Relaxed structures: amorphous Si48B29H23 at 2.258 g/cm³

A learned potential made each cell by melting and quenching, and DFT then relaxed it at 0 K.

A cell of the glass, at a fixed density (B35H27Si57), relaxed in r2SCAN+rVV10:
119
Lattice="11.3845 0 0 0 11.3845 0 0 0 11.3845" pbc="T T T"
B 4.054 8.429 0.05
B 5.591 9.298 0.001
B 5.162 11.02 0.245
Si 10.215 4.532 0.271
Si 11.114 7.889 0.263
B 2.746 9.565 0.277
Si 9.927 9.863 0.256
H 6.614 8.827 0.391
B 3.416 11.154 0.392
Si 11.272 0.302 0.599
H 5.881 0.394 0.816
Si 8.97 7.129 0.837
H 1.744 9.265 0.847
H 2.826 0.605 0.974
Si 3.422 6.83 1
Si 10.233 2.349 1.062
B 4.305 9.797 1.11
Si 5.253 5.496 1.477
Si 8 1.95 1.577
Si 4.335 3.296 1.842
B 8.878 9.615 1.878
H 3.682 1.271 2.194
H 2.261 4.321 2.357
B 8.318 8.144 2.413
Si 10.548 5.292 2.47
Si 11.317 7.484 2.527
Si 8.066 11.263 2.612
Si 0.983 0.169 2.681
Si 0.123 3.158 2.843
H 7.182 8.14 2.8
Si 2.182 7.601 2.912
Si 6.175 2.442 2.996
B 3.348 1.939 3.127
B 9.821 8.749 3.14
Si 4.648 9.829 3.074
B 2.675 3.516 3.169
B 1.627 1.982 3.336
Si 10.188 10.694 3.289
Si 6.517 5.829 3.401
Si 2.364 9.846 3.625
H 10.26 2.526 3.712
Si 6.055 0.187 3.761
Si 8.763 5.522 3.948
H 3.935 1.697 4.153
Si 5.372 7.842 4.255
H 1.566 1.747 4.488
H 7.826 2.419 4.632
Si 5.814 4.067 4.669
Si 3.35 6.688 4.677
Si 8.857 7.726 4.658
Si 3.514 4.389 4.809
B 10.423 2.833 4.924
H 0.123 5.448 5.016
H 0.16 7.981 4.977
H 9.358 0.342 5.108
B 8.694 2.663 5.403
H 1.63 3.318 5.415
B 9.308 4.266 5.366
H 0.612 0.634 5.551
B 10.984 4.552 5.602
B 9.669 1.307 5.726
B 6.975 7.731 5.732
B 0.556 3.17 5.846
B 11.323 1.54 5.924
B 10.774 7.877 5.878
Si 2.165 9.841 5.968
H 8.847 10.334 6.008
Si 5.616 11.322 6.035
H 5.222 6.306 6.326
Si 5.491 9.023 6.497
H 10.924 6.974 6.638
Si 9.363 9.085 6.592
Si 3.298 7.882 6.653
B 8.545 3.671 6.809
Si 6.776 4.455 6.818
Si 3.405 0.195 6.922
B 6.297 6.34 6.881
B 8.697 1.965 7.01
B 9.892 4.651 6.99
Si 3.48 3.959 7.119
B 0.08 4.095 7.239
Si 0.295 9.391 7.226
B 10.311 1.367 7.346
B 0.332 2.39 7.344
Si 6.91 1.171 7.495
H 9.563 5.777 7.486
B 6.787 7.832 7.509
Si 2.257 2.14 7.8
H 0.836 4.799 7.845
Si 5.446 2.985 7.885
B 9.988 3.1 7.94
Si 3.427 6.066 8.32
H 0.59 8.439 8.33
Si 10.718 11.162 8.43
Si 8.463 8.279 8.48
Si 3.949 10.232 8.777
Si 5.497 6.984 8.949
H 9.847 3.226 9.113
Si 9.727 6.42 9.062
Si 7.097 0.077 9.487
H 2.239 8.142 9.599
Si 8.98 10.211 9.61
H 4.265 1.254 9.827
B 4.857 8.691 9.881
Si 0.99 0.2 10.009
Si 1.724 2.34 9.991
H 8.254 2.814 10.033
H 0.579 3.286 9.958
B 5.55 10.403 10.025
Si 5.442 3.322 10.127
B 3.033 8.897 10.06
B 4.196 0.163 10.289
B 2.657 10.619 10.295
Si 0.236 5.972 10.414
Si 2.566 5.584 10.536
Si 6.118 5.448 10.652
Si 8.369 5.493 10.67
Si 7.243 2.002 10.772
Si 3.372 3.399 11.112

A cell of the glass, at a fixed density (B34H28Si57), relaxed in r2SCAN+rVV10:
119
Lattice="11.366 0 0 0 11.366 0 0 0 11.366" pbc="T T T"
H 3.979 1.423 0.183
Si 10.76 7.695 0.22
Si 4.335 8.722 0.245
Si 2.483 10.13 0.234
B 9.889 0.619 0.363
B 8.55 1.68 0.416
H 6.486 3.126 0.46
B 10.901 3.291 0.458
H 8.887 8.941 0.537
B 0.022 1.453 0.716
B 9.03 3.321 0.733
H 9.704 10.853 0.659
H 7.552 1.225 0.841
B 4.262 3.851 1.046
B 4.237 2.075 1.147
H 0.138 4.084 1.119
B 7.859 9.324 1.062
H 1.887 2.851 1.194
B 5.72 2.965 1.327
B 9.932 2.031 1.442
H 0.855 1.045 1.467
H 8.456 4.076 1.45
Si 6.793 6.761 1.718
B 2.904 2.947 1.754
H 7.491 8.364 1.843
H 5.883 0.378 1.91
Si 2.055 5.929 1.973
B 5.448 1.45 2.209
B 3.376 4.507 2.381
H 5.973 5.281 2.403
Si 4.908 8.083 2.422
Si 1.6 9.976 2.364
B 5.294 4.268 2.543
Si 10.438 7.706 2.603
Si 8.464 10.503 2.58
H 8.157 0.575 2.706
B 6.393 2.771 2.904
B 3.747 1.661 2.959
H 7.579 2.799 2.995
Si 8.613 6.331 3.072
Si 2.65 7.898 3.094
Si 10.689 9.959 3.052
Si 10.147 2.451 3.417
B 2.802 3.214 3.451
Si 2.852 0.012 3.701
Si 0.55 6.232 3.684
B 5.377 1.788 3.915
Si 10.117 4.718 3.926
B 4.059 4.367 3.959
Si 0.963 2.917 4.206
B 5.552 3.501 4.225
Si 5.357 9.261 4.364
B 4.043 2.695 4.515
H 5.789 0.941 4.647
Si 7.605 9.864 4.658
B 1.983 6.952 5.007
H 6.245 3.926 5.094
Si 7.542 6.248 5.123
B 3.659 10.109 5.081
Si 3.669 5.866 5.181
Si 11.348 10.179 5.258
Si 1.157 0.835 5.394
H 10.17 7.921 5.401
Si 9.001 2.269 5.544
Si 2.021 8.956 5.463
Si 5.489 7.243 5.566
H 3.677 2.384 5.666
Si 8.739 8.064 5.828
Si 0.099 4.384 5.893
Si 7.967 0.243 6.126
Si 8.316 4.472 6.436
B 4.223 10.722 6.582
Si 11.09 2.275 6.654
Si 2.999 0.846 6.758
B 1.979 7.44 6.911
Si 9.846 10.539 7.057
Si 4.255 4.958 7.234
Si 0.504 6.154 7.335
Si 5.98 11.332 7.305
Si 6.394 4.041 7.697
Si 9.552 6.21 7.749
H 11.245 9.396 7.813
Si 5.25 7.511 7.907
H 10.586 0.037 7.989
Si 8.812 8.749 8.148
Si 1.287 8.951 8.082
H 9.142 3.291 8.235
B 3.264 7.713 8.202
Si 3.373 9.871 8.178
H 0.136 1.675 8.251
Si 5.68 1.998 8.511
Si 6.609 9.386 8.618
Si 3.36 1.942 8.702
Si 2.948 4.139 8.951
B 10.915 1.96 9.325
B 9.558 2.977 9.309
Si 0.87 4.979 9.304
Si 5.994 5.602 9.329
H 8.681 0.506 9.41
Si 9.305 7.091 9.871
Si 5.858 0.295 9.982
B 11.077 3.548 9.968
Si 3.55 11.337 9.979
B 9.299 1.284 10.083
H 0.211 11.067 10.124
H 7.29 3.149 10.201
Si 3.313 7.129 10.211
Si 1.111 8.675 10.43
B 11.092 0.728 10.503
B 8.384 2.86 10.541
H 1.788 2.297 10.582
B 0.608 2.241 10.664
B 9.632 4.056 10.69
Si 4.204 4.952 10.672
H 9.401 5.226 10.69
Si 7.185 6.864 10.772
Si 6.514 9.107 10.947
H 6.83 0.103 11.077
Si 1.24 6.311 11.186

A cell of the glass, at a fixed density (B35H27Si58), relaxed in r2SCAN+rVV10:
120
Lattice="11.4374 0 0 0 11.4374 0 0 0 11.4374" pbc="T T T"
Si 9.075 2.791 0.025
Si 10.923 5.96 0.133
Si 8.608 0.574 0.247
B 3.807 3.98 0.189
B 5.548 3.966 0.301
H 7.39 5.486 0.623
B 4.654 5.606 0.592
Si 11.364 2.821 0.832
H 1.969 5.486 0.934
B 4.582 2.695 0.969
Si 3.714 10.542 0.971
H 8.963 7.846 1.14
B 6.368 5.136 1.157
H 0.266 6.585 1.221
B 3.014 5.041 1.285
H 1.856 7.884 1.305
Si 9.513 4.546 1.368
Si 0.817 8.901 1.508
H 2.141 2.612 1.55
B 3.107 3.318 1.572
Si 7.36 9.5 1.837
H 6.133 0.766 2.029
B 6.005 3.467 1.991
H 6.004 7.474 1.986
H 6.93 2.736 2.088
B 5.563 6.379 2.059
B 8.4 11.31 2.09
B 3.832 6.191 2.169
Si 0.034 0.919 2.283
H 3.233 7.206 2.284
B 8.939 8.313 2.253
Si 1.787 10.839 2.264
H 11.268 8.337 2.443
Si 5.204 9.867 2.62
B 4.328 2.852 2.677
B 9.315 9.825 2.737
B 6.799 0.108 2.769
Si 0.061 4.196 2.851
B 6.298 5.077 2.881
B 3.452 4.532 2.981
B 9.802 0.024 3.057
H 4.105 1.808 3.23
H 8.181 2.104 3.393
B 8.295 0.918 3.508
B 5.133 4.009 3.523
Si 8.872 4.848 3.521
B 4.852 5.742 3.485
H 7.201 5.264 3.689
Si 9.212 7.1 3.747
H 2.613 4.533 3.838
H 2.446 8.088 3.834
Si 11.391 6.253 3.906
Si 0.46 2.282 4.094
B 9.951 10.244 4.309
H 4.773 6.351 4.5
Si 2.079 10.664 4.591
Si 6.089 11.139 4.644
Si 4.215 9.595 4.666
B 9.339 0.32 4.753
Si 1.471 7.65 4.874
Si 2.543 1.443 5.098
Si 5.296 3.616 5.408
Si 0.096 9.523 5.352
Si 8.098 10.23 5.478
Si 9.169 3.848 5.587
Si 4.812 1.382 5.689
Si 10.239 1.785 5.714
H 0.861 4.118 5.733
Si 8.396 7.893 5.789
Si 10.994 5.275 5.957
Si 7.117 4.536 6.423
Si 4.625 8.177 6.433
Si 1.897 3.151 6.536
Si 3.616 4.74 6.604
Si 6.502 6.84 6.658
Si 2.612 6.903 6.774
H 2.219 9.758 7.054
Si 0.144 2.041 7.62
Si 9.532 6.87 7.563
Si 11.072 9.467 7.709
Si 7.866 10.704 7.726
Si 4.539 0.508 7.799
B 11.35 5.871 7.776
Si 5.536 9.811 7.923
B 1.66 9.952 8.105
Si 6.692 1.13 8.373
Si 6.703 3.434 8.392
B 1.41 6.892 8.464
B 11.181 7.437 8.528
Si 10.847 4.063 8.614
Si 4.686 4.696 8.651
Si 1.251 0.298 8.839
H 3.403 8.348 8.751
B 9.566 10.401 8.777
Si 5.926 6.693 8.991
H 9.944 1.541 9.101
B 0.882 8.606 9.09
B 10.423 0.445 9.239
B 2.542 8.991 9.246
H 1.871 6.243 9.367
Si 8.132 6.152 9.381
Si 3.203 1.434 9.486
Si 8.68 3.928 9.5
Si 2.973 3.74 9.896
Si 5.399 8.757 10.004
Si 9.893 7.468 10.119
B 9.273 9.354 10.264
H 2.807 9.769 10.287
B 0.126 0.043 10.48
Si 0.712 4.207 10.495
B 9.896 10.909 10.535
Si 6.606 0.381 10.569
H 6.183 3.654 10.778
Si 0.067 9.505 10.821
Si 7.341 9.545 10.936
B 3.659 9.055 10.998
H 4.59 6.354 11.11
H 0.525 0.824 11.3
Si 4.531 0.986 11.417
H 3.214 8.025 11.399

A cell of the glass, at a fixed density (B34H28Si57), relaxed in r2SCAN+rVV10:
119
Lattice="11.366 0 0 0 11.366 0 0 0 11.366" pbc="T T T"
Si 2.771 0.239 0.201
Si 7.259 3.663 0.605
B 3.843 8.147 0.674
B 6.579 7.159 0.858
B 5.588 8.475 0.866
Si 8.948 9.941 1.081
Si 9.344 0.946 1.193
Si 10.09 5.893 1.204
H 3.048 2.738 1.257
H 1.375 5.043 1.276
Si 5.827 0.688 1.645
H 1.175 9.743 1.591
H 3.199 7.914 1.745
Si 6.714 9.957 1.748
H 4.394 5.25 1.826
Si 8.13 6.838 1.986
Si 3.745 11.35 2.241
H 10.791 0.862 2.323
B 2.795 3.263 2.299
B 1.861 4.732 2.316
H 10.713 5.137 2.292
Si 7.58 2.014 2.389
Si 4.451 9.168 2.351
H 0.263 2.77 2.582
H 1.97 7.053 2.558
B 10.141 9.684 2.633
B 0.523 9.811 2.582
B 3.664 4.918 2.719
Si 7.706 4.697 2.825
H 11.152 7.31 2.784
B 1.243 3.272 3.041
B 10.911 11.207 3.031
H 4.998 2.573 3.232
H 9.049 4.173 3.229
B 2.298 6.094 3.17
B 11.104 8.377 3.291
B 4.058 3.266 3.494
B 2.548 2.441 3.766
B 1.003 10.855 3.93
H 8.511 11.255 3.929
Si 2.627 0.533 4.048
B 1.08 4.951 3.988
H 4.492 7.126 3.991
B 9.554 10.689 3.99
H 11.318 5.328 4.092
B 3.766 6.186 4.12
Si 7.988 7.882 4.065
H 2.242 8.661 4.081
B 9.658 8.931 4.147
B 1.14 9.111 4.062
Si 6.208 9.449 4.075
B 4.48 4.613 4.359
H 10.29 3.015 4.644
Si 7.274 2.28 4.746
Si 6.39 4.498 4.743
B 10.949 0.038 4.771
B 1.474 3.306 4.775
B 2.261 6.223 4.907
B 11.115 8.541 5.041
B 3.308 3.415 5.227
H 10.942 1.1 5.272
Si 6.418 0.131 5.368
H 1.778 7.153 5.439
B 0.564 10.059 5.417
H 0.77 2.67 5.491
B 1.962 4.675 5.537
B 10.168 9.975 5.464
B 3.545 5.341 5.609
Si 9.278 2.941 5.719
Si 4.134 0.338 5.769
Si 7.49 6.415 5.795
H 11.137 7.605 5.776
Si 4.507 9.266 5.897
H 1.324 10.179 6.328
H 9.438 9.994 6.418
B 3.908 2.302 6.475
H 5.594 4.097 6.575
Si 9.279 5.1 6.638
H 1.547 4.501 6.691
H 4.054 5.604 6.661
H 6.548 2.336 6.972
Si 6.406 8.263 7.014
B 5.55 3.018 7.106
Si 0.2 5.292 7.156
Si 3.436 7.877 7.435
Si 7.086 10.504 7.492
Si 10.079 1.791 7.583
Si 10.847 10.831 7.749
Si 2.395 2.162 7.854
B 4.419 2.327 8.147
Si 1.447 6.937 8.169
Si 0.401 3.277 8.301
H 4.742 1.177 8.429
Si 11.262 8.627 8.421
Si 1.588 0.123 8.552
Si 3.308 9.887 8.644
B 5.507 3.449 8.897
Si 8.694 5.233 8.918
Si 5.193 7.2 8.867
Si 6.349 5.218 9.031
Si 8.862 10.732 8.988
Si 5.418 10.701 9.172
Si 9.688 7.273 9.448
Si 8.812 1.562 9.582
Si 3.804 2.94 10.034
Si 6.687 2.366 10.088
Si 1.738 5.825 10.244
Si 1.443 3.473 10.404
Si 6.153 8.782 10.353
Si 8.457 8.957 10.396
Si 0.488 9.287 10.599
Si 0.628 0.305 10.722
Si 5.019 0.913 10.864
Si 2.788 9.385 10.864
Si 9.353 4.276 11.029
Si 3.849 6.466 10.993
Si 10.573 2.207 11.072
Si 11.321 7.096 11.126
Si 5.981 5.512 11.299

A cell of the glass, at a fixed density (B35H27Si57), relaxed in r2SCAN+rVV10:
119
Lattice="11.3845 0 0 0 11.3845 0 0 0 11.3845" pbc="T T T"
B 5.786 4.224 0.043
Si 10.233 3.314 0.148
H 6.774 3.512 0.142
B 6.036 5.984 0.071
H 7.097 6.502 0.13
Si 1.51 9.328 0.271
H 11.381 0.633 0.42
B 4.232 3.859 0.742
B 4.603 6.69 0.824
Si 6.417 1.794 0.899
H 11.243 10.09 0.907
Si 2.483 0.192 0.985
B 3.503 5.368 1.248
Si 8.806 9.111 1.192
B 0.368 11.161 1.176
Si 8.673 2.023 1.319
H 4.021 2.816 1.27
B 5.249 5.153 1.42
H 4.684 7.7 1.459
H 10.212 8.64 1.469
Si 0.574 3.674 1.65
Si 9.085 5.633 1.778
Si 4.596 10.825 1.782
H 2.791 5.397 2.205
Si 0.046 5.898 2.208
Si 1.082 7.969 2.178
Si 9.026 11.296 2.275
B 5.672 0.975 2.531
H 5.823 5.043 2.461
Si 7.844 7.55 2.604
B 1.172 0.179 2.702
Si 2.006 2.095 2.658
Si 8.664 3.671 3.042
B 10.924 11.143 2.973
H 1.978 10.753 3.091
Si 4.199 1.878 3.496
Si 10.895 3.101 3.72
Si 2.787 7.909 3.721
Si 11.084 9.21 3.709
Si 4.267 9.627 3.705
Si 7.074 11.34 3.679
B 0.479 1.199 3.957
Si 6.45 8.88 3.96
Si 0.395 5.199 4.369
H 9.253 1.981 4.51
Si 4.064 6.076 4.467
Si 9.149 8.106 4.459
Si 4.683 3.815 4.642
Si 6.999 3.743 4.753
Si 3.834 0.155 4.992
H 9.912 10.774 5.328
Si 1.321 8.916 5.395
B 7.572 0.546 5.55
Si 10.199 6.359 5.523
Si 1.627 11.274 5.47
B 8.879 1.657 5.572
Si 2.175 5.66 5.742
Si 5.528 7.464 5.771
B 9.214 0.074 6.005
Si 0.494 1.89 6.019
B 7.288 2.224 6.074
Si 6.951 5.614 6.216
Si 7.751 8.754 6.301
B 10.073 1.47 6.845
Si 3.99 3.047 6.828
B 7.792 10.724 6.8
Si 1.765 3.72 6.929
Si 4.56 0.713 7.089
B 6.562 0.794 7.147
Si 2.287 7.576 7.099
Si 8.813 3.075 7.203
Si 10.816 7.848 7.227
B 4.33 7.972 7.322
Si 9.4 5.318 7.418
Si 5.794 4.226 7.714
B 6.915 2.573 7.756
Si 1.527 0.189 7.857
H 4.533 6.964 7.95
Si 9.453 11.144 8.048
B 3.816 9.31 8.052
Si 8.566 7.4 8.212
Si 11.326 9.918 8.242
B 3.385 10.867 8.177
B 7.364 11.108 8.423
Si 0.156 4.612 8.499
B 9.699 1.778 8.572
H 2.278 2.583 8.748
H 3.257 5.453 8.709
Si 0.844 6.826 8.783
B 6.805 1.284 8.926
H 6.841 10.182 8.953
B 8.095 2.449 9.086
H 6.367 5.175 9.079
B 1.581 1.69 9.196
B 8.407 0.816 9.467
Si 11.22 2.526 9.631
H 8.734 9.735 9.639
H 4.348 2.92 9.687
B 3.763 5.415 9.782
H 5.053 7.678 9.849
H 8.097 3.305 9.901
B 5.494 5.17 9.976
Si 3.384 9.605 10.045
Si 3.074 0.7 10.114
Si 0.001 8.534 10.095
Si 9.056 8.448 10.313
Si 5.456 0.954 10.365
B 4.407 3.883 10.375
H 8.575 5.177 10.426
B 4.779 6.703 10.448
H 8.661 0.433 10.567
H 10.425 5.874 10.875
H 1.904 4.082 10.979
B 2.982 4.588 11.121
H 2.261 7.05 11.091
H 6.473 9.131 11.079
Si 5.37 10.127 11.125
B 9.47 5.194 11.227
B 3.209 6.333 11.183

A cell of the glass, at a fixed density (B34H28Si57), relaxed in r2SCAN+rVV10:
119
Lattice="11.366 0 0 0 11.366 0 0 0 11.366" pbc="T T T"
Si 2.215 7.795 0.43
Si 1.184 5.672 0.542
Si 1.641 2.3 0.715
Si 2.304 11.346 0.668
B 0.125 7.202 1.073
Si 5.105 1.954 1.218
Si 5.816 7.21 1.358
Si 7.687 10.142 1.378
Si 4.194 4.138 1.511
Si 4.427 11.142 1.545
B 8.974 1.711 1.631
Si 1.31 9.542 1.842
Si 8.407 4.921 1.906
H 6.468 2.37 2.033
B 10.995 8.544 1.971
H 10.722 11.214 1.96
Si 3.734 7.853 2.122
H 11.244 2.837 2.186
Si 1.888 4.174 2.154
Si 6.066 5.178 2.317
B 8.22 0.343 2.455
B 9.987 0.589 2.532
B 7.528 1.931 2.544
B 10.3 2.304 2.647
B 8.777 3.146 2.628
Si 7.517 8.13 2.581
B 10.902 6.812 2.674
B 9.138 6.431 2.941
H 2.809 1.952 3.053
Si 9.704 8.382 3.375
Si 4.503 9.867 3.448
Si 0.866 5.685 3.789
B 9.084 0.081 3.93
B 7.46 0.911 3.919
H 5.747 5.603 3.944
Si 2.397 9.196 3.926
H 5.436 2.886 3.967
B 10.402 1.277 4.07
B 7.841 2.735 4.059
B 9.628 2.902 4.124
Si 2.861 6.901 4.06
B 3.054 2.027 4.215
H 6.472 0.421 4.304
H 4.737 0.006 4.379
H 9.241 10.383 4.391
Si 6.244 8.669 4.484
H 0.036 0.965 4.606
H 7.143 3.546 4.57
H 3.194 4.614 4.579
H 10.129 3.837 4.659
B 4.65 2.535 4.766
H 1.733 11.311 4.937
B 4.134 0.882 4.962
Si 8.967 6.24 4.974
Si 5.025 6.709 5.002
B 3.262 3.551 5.101
H 0.774 2.871 5.152
H 0.8 9.491 5.224
B 2.429 0.829 5.328
Si 8.784 1.48 5.316
B 1.869 2.521 5.427
Si 9.005 8.498 5.659
Si 10.999 5.444 5.855
B 7.279 9.517 5.933
H 7.308 10.706 5.871
B 5.044 1.628 6.258
Si 11.079 9.282 6.335
B 4.427 3.254 6.353
H 1.738 7.648 6.369
B 3.647 0.572 6.58
H 6.149 1.32 6.582
H 4.317 8.709 6.621
H 2.826 6.024 6.711
B 2.73 3.283 6.765
H 5.304 4.023 6.82
Si 8.017 5.199 6.799
B 2.218 1.603 6.88
Si 5.753 5.6 7.012
H 2.428 9.423 7.029
H 3.864 10.913 7.107
B 2.419 7.034 7.204
Si 0.226 7.191 7.296
B 3.338 8.692 7.329
B 3.826 2.066 7.449
Si 9.931 3.94 7.388
H 2.222 4.135 7.422
Si 9.378 1.702 7.457
H 1.338 1.328 7.638
Si 7.087 8.894 7.784
Si 10.481 11.002 7.78
Si 8.698 7.14 7.929
H 6.882 3.831 8.588
B 3.271 7.544 8.628
B 1.627 6.849 8.802
Si 8.55 10.232 8.926
Si 4.797 6.324 9.063
B 3.562 9.179 9.085
Si 8.013 1.121 9.258
Si 3.927 1.588 9.33
Si 0.368 8.49 9.323
Si 0.626 0.04 9.441
Si 5.508 9.287 9.518
Si 10.584 4.039 9.624
Si 1.273 5.093 9.694
Si 2.824 10.934 9.71
B 2.271 8.225 9.865
Si 6.764 3.754 10.085
Si 8.557 6.859 10.223
Si 2.751 3.315 10.286
Si 5.975 1.545 10.409
Si 11.355 2.035 10.467
Si 6.332 7.39 10.497
Si 4.637 4.627 10.611
H 0.069 10.587 10.596
Si 8.722 4.699 10.952
Si 9.369 1.18 11.143
Si 10.291 8.12 11.125
Si 9.282 10.19 11.118
Si 6.003 10.667 11.286
